Relaxed crystal structures

UIr3B2 (P6/mmm), relaxed in r2SCAN:
{"group": "P6/mmm", "cell": {"a": 5.418, "c": 3.194}, "sites": [["U", "1a", 0, 0, 0], ["Ir", "3g", 0.5, 0, 0.5], ["B", "2c", "1/3", "2/3", 0]]}

NpIrSn (Amm2), relaxed in r2SCAN:
{"group": "Amm2", "cell": {"a": 4.072, "b": 12.774, "c": 7.478}, "sites": [["Np", "2a", 0, 0, 0], ["Np", "4d", 0, 0.2049, 0.3635], ["Ir", "2a", 0, 0, 0.5845], ["Ir", "4e", 0.5, 0.1573, 0.0732], ["Sn", "2b", 0.5, 0, 0.3341], ["Sn", "4e", 0.5, 0.1285, 0.7024]]}

Ce3IrI3 (I4132), relaxed in r2SCAN:
{"group": "I4_132", "cell": {"a": 12.592}, "sites": [["Ce", "24g", 0.125, 0.1021, 0.3521], ["Ir", "8a", 0.125, 0.125, 0.125], ["I", "24h", 0.125, 0.3836, 0.8664]]}
